Relaxed structures from a DFT study of P substituting for Al at the (211) twin boundary in θ-CuAl2

They can include metastable forms and reference structures, such as a clean host or a free molecule. Learned potentials proposed many of the starting structures, and made any amorphous part.

A slab (95 Al, 48 Cu and 1 P atoms), relaxed in r2SCAN with the first 24 atoms held:
144
Lattice="6.8402 -4.8015 0 1.689 9.603 0 0 0 39.64" pbc="T T F"
Cu 1.571 2.317 17.955
Cu 2.416 7.118 17.955
Al 5.417 0.649 18.338
Al 6.262 5.45 18.338
Al 0.703 0.057 18.611
Al 1.547 4.858 18.611
Al 2.96 -1.743 18.666
Al 3.805 3.059 18.666
Al 6.166 -2.003 18.966
Al 7.01 2.799 18.966
Cu 3.075 0.682 19.226
Cu 3.92 5.484 19.226
Cu 1.445 2.041 20.403
Cu 2.289 6.843 20.403
Al 4.431 -0.789 20.708
Al 5.276 4.013 20.708
Al 5.963 -3.666 20.989
Al 6.808 1.135 20.989
Al 1.511 -0.405 21.178
Al 2.356 4.396 21.178
Al 3.778 1.839 21.382
Al 4.623 6.64 21.382
Cu 6.763 -1.296 21.505
Cu 7.607 3.505 21.505
Cu 6.273 -1.971 6.482
Cu 7.116 2.831 6.481
Al 3.359 1.13 6.887
Al 4.205 5.933 6.888
Al 6.204 0.48 6.985
Al 7.049 5.281 6.985
Al 1.707 3.537 7.057
Al 2.551 8.339 7.056
Al 4.052 -1.52 7.247
Al 4.895 3.279 7.249
Cu 0.912 1.222 7.476
Cu 1.757 6.024 7.474
Cu 2.39 -0.255 8.724
Cu 3.235 4.547 8.723
Al 6.267 -2.078 8.972
Al 7.111 2.722 8.971
Al 4.765 0.572 9.303
Al 5.61 5.373 9.303
Al 2.397 2.205 9.427
Al 3.242 7.007 9.427
Al 0.069 0.078 9.656
Al 0.914 4.88 9.657
Cu 3.917 -1.743 9.849
Cu 4.761 3.058 9.85
Cu 5.396 -3.215 11.074
Cu 6.241 1.586 11.073
Al 2.409 -0.235 11.271
Al 3.253 4.567 11.271
Al 0.892 2.428 11.593
Al 1.737 7.23 11.593
Al 5.388 -0.744 11.688
Al 6.232 4.058 11.688
Al 3.903 1.907 11.994
Al 4.747 6.708 11.994
Cu 0.053 0.098 12.219
Cu 0.898 4.899 12.22
Cu 2.398 3.429 13.384
Cu 3.242 8.231 13.384
Al 5.399 -3.159 13.617
Al 6.244 1.642 13.617
Al 3.896 -0.513 13.933
Al 4.739 4.289 13.934
Al 1.567 1.105 14.001
Al 2.41 5.907 14.001
Al 6.888 -1.026 14.345
Al 7.733 3.776 14.346
Cu 3.904 1.958 14.553
Cu 4.748 6.76 14.553
Cu 5.388 0.511 15.749
Cu 6.231 5.312 15.749
Al 2.401 3.473 15.913
Al 3.246 8.277 15.914
Al 6.879 -3.411 16.192
Al 7.723 1.39 16.193
Al 4.514 -1.813 16.409
Al 5.36 2.987 16.408
Al 3.06 0.782 16.674
Al 3.903 5.584 16.673
Cu 6.894 -0.93 16.895
Cu 7.739 3.872 16.895
Cu 5.306 0.257 22.736
Cu 6.147 5.054 22.74
Al 1.431 2.01 22.944
Al 2.28 6.808 22.945
Al 5.285 -2.232 23.38
Al 2.984 -0.62 23.351
Al 6.131 2.568 23.386
Al 3.822 4.186 23.362
Al 7.613 -0.128 23.694
Al 8.455 4.667 23.69
Cu 3.778 1.713 23.918
Cu 4.628 6.512 23.929
Cu 2.266 3.165 25.09
Cu 3.11 7.97 25.075
Al 5.274 0.174 25.286
Al 6.125 4.977 25.297
Al 6.764 -2.483 25.603
Al 7.621 2.312 25.623
Al 2.268 0.699 25.711
Al 3.122 5.506 25.742
Al 3.778 -1.953 26.037
Al 4.63 2.858 26.022
Cu 7.612 -0.162 26.247
Cu 8.463 4.645 26.24
Cu 5.29 -3.491 27.427
Cu 6.108 1.314 27.417
Al 3.107 7.916 27.64
Al 2.273 3.117 27.653
Al 3.776 0.42 27.893
Al 6.084 -1.166 28.017
Al 6.956 3.65 28.042
Al 4.609 5.261 27.979
Al 0.798 0.962 28.395
Al 1.627 5.774 28.358
Cu 3.764 -2.044 28.584
Cu 4.622 2.825 28.558
Cu 2.269 -0.565 29.777
Cu 3.117 4.234 29.838
Al 5.409 -3.516 29.99
Al 6.105 1.315 29.964
Al 3.127 1.728 30.166
Al 0.712 3.431 30.195
Al 1.601 8.226 30.228
Al 3.906 6.606 30.336
Al 4.638 -0.892 30.663
Al 5.478 4 30.782
Cu 1.557 5.734 30.876
Cu 0.917 0.965 31.054
Cu 6.889 2.473 32.065
Cu 6.332 -2.323 32.223
Cu 3.701 5.039 32.227
Al 2.327 -0.682 32.388
Al 2.223 2.938 32.392
Al 4.642 1.524 32.456
Al 5.687 6.479 32.514
Al 7.79 4.695 32.565
Al 7.003 0.065 32.881
Al 2.271 6.943 33.025
Cu 4.668 -0.803 33.111
P 2.301 4.709 34.075

A slab (96 Al and 48 Cu atoms), relaxed in r2SCAN with the first 24 atoms held:
144
Lattice="6.8402 -4.8015 0 1.689 9.603 0 0 0 39.64" pbc="T T F"
Cu 1.571 2.317 17.955
Cu 2.416 7.118 17.955
Al 5.417 0.649 18.338
Al 6.262 5.45 18.338
Al 0.703 0.057 18.611
Al 1.547 4.858 18.611
Al 2.96 -1.743 18.666
Al 3.805 3.059 18.666
Al 6.166 -2.003 18.966
Al 7.01 2.799 18.966
Cu 3.075 0.682 19.226
Cu 3.92 5.484 19.226
Cu 1.445 2.041 20.403
Cu 2.289 6.843 20.403
Al 4.431 -0.789 20.708
Al 5.276 4.013 20.708
Al 5.963 -3.666 20.989
Al 6.808 1.135 20.989
Al 1.511 -0.405 21.178
Al 2.356 4.396 21.178
Al 3.778 1.839 21.382
Al 4.623 6.64 21.382
Cu 6.763 -1.296 21.505
Cu 7.607 3.505 21.505
Cu 6.27 -1.972 6.479
Cu 7.114 2.83 6.481
Al 3.355 1.129 6.883
Al 4.206 5.933 6.89
Al 6.202 0.479 6.983
Al 7.046 5.28 6.985
Al 1.704 3.536 7.057
Al 2.55 8.339 7.054
Al 4.05 -1.519 7.245
Al 4.893 3.276 7.251
Cu 0.909 1.221 7.473
Cu 1.755 6.024 7.474
Cu 2.388 -0.256 8.722
Cu 3.233 4.546 8.722
Al 6.265 -2.079 8.969
Al 7.109 2.722 8.971
Al 4.763 0.572 9.3
Al 5.608 5.372 9.304
Al 2.395 2.204 9.426
Al 3.239 7.007 9.426
Al 0.067 0.078 9.655
Al 0.912 4.878 9.656
Cu 3.915 -1.744 9.848
Cu 4.758 3.058 9.851
Cu 5.394 -3.216 11.072
Cu 6.239 1.585 11.072
Al 2.407 -0.235 11.27
Al 3.252 4.566 11.27
Al 0.89 2.428 11.592
Al 1.734 7.229 11.592
Al 5.386 -0.744 11.687
Al 6.23 4.057 11.689
Al 3.902 1.906 11.994
Al 4.746 6.708 11.993
Cu 0.052 0.098 12.219
Cu 0.897 4.899 12.218
Cu 2.395 3.428 13.383
Cu 3.241 8.229 13.382
Al 5.397 -3.159 13.617
Al 6.243 1.642 13.617
Al 3.895 -0.514 13.933
Al 4.738 4.288 13.935
Al 1.565 1.104 14
Al 2.408 5.907 14
Al 6.887 -1.026 14.344
Al 7.732 3.776 14.345
Cu 3.903 1.957 14.552
Cu 4.747 6.759 14.553
Cu 5.386 0.51 15.749
Cu 6.23 5.311 15.75
Al 2.4 3.473 15.912
Al 3.244 8.276 15.913
Al 6.879 -3.412 16.193
Al 7.722 1.39 16.193
Al 4.512 -1.813 16.408
Al 5.357 2.987 16.406
Al 3.059 0.782 16.672
Al 3.902 5.583 16.673
Cu 6.893 -0.93 16.895
Cu 7.738 3.872 16.895
Cu 5.305 0.254 22.737
Cu 6.149 5.054 22.736
Al 1.432 2.01 22.948
Al 2.281 6.811 22.946
Al 2.982 -0.62 23.35
Al 5.288 -2.233 23.381
Al 6.13 2.569 23.381
Al 3.824 4.185 23.359
Al 7.614 -0.128 23.691
Al 8.454 4.667 23.692
Cu 3.782 1.71 23.924
Cu 4.629 6.512 23.923
Cu 2.271 3.169 25.09
Cu 3.114 7.968 25.086
Al 5.282 0.172 25.292
Al 6.12 4.974 25.291
Al 6.772 -2.487 25.602
Al 7.618 2.312 25.616
Al 2.27 0.701 25.715
Al 3.13 5.5 25.734
Al 3.773 -1.961 26.034
Al 4.639 2.849 26.029
Cu 7.622 -0.151 26.244
Cu 8.457 4.639 26.239
Cu 5.275 -3.506 27.421
Cu 6.133 1.313 27.435
Al 2.292 3.13 27.642
Al 3.094 7.905 27.648
Al 3.781 0.435 27.89
Al 6.056 -1.165 27.97
Al 4.6 5.254 27.975
Al 6.968 3.638 28.061
Al 0.786 0.981 28.366
Al 1.627 5.768 28.426
Cu 3.759 -2.041 28.579
Cu 4.639 2.815 28.572
Cu 2.257 -0.548 29.747
Cu 3.114 4.23 29.834
Al 5.369 -3.522 29.976
Al 6.133 1.32 30.005
Al 0.676 3.44 30.122
Al 3.158 1.709 30.185
Al 1.61 8.206 30.245
Al 3.91 6.606 30.333
Al 4.631 -0.878 30.649
Al 5.472 3.98 30.799
Cu 0.862 1.048 30.963
Cu 1.57 5.67 31.023
Cu 6.907 2.488 32.139
Cu 6.235 -2.317 32.196
Al 2.338 -0.371 32.329
Al 2.164 2.98 32.317
Cu 3.711 5.026 32.258
Al 4.587 1.59 32.477
Al 7.782 4.754 32.539
Al 5.602 6.501 32.562
Al 6.822 0.055 32.865
Al 2.457 7.173 32.904
Cu 4.563 -0.783 33.115
Al 2.221 4.892 34.19
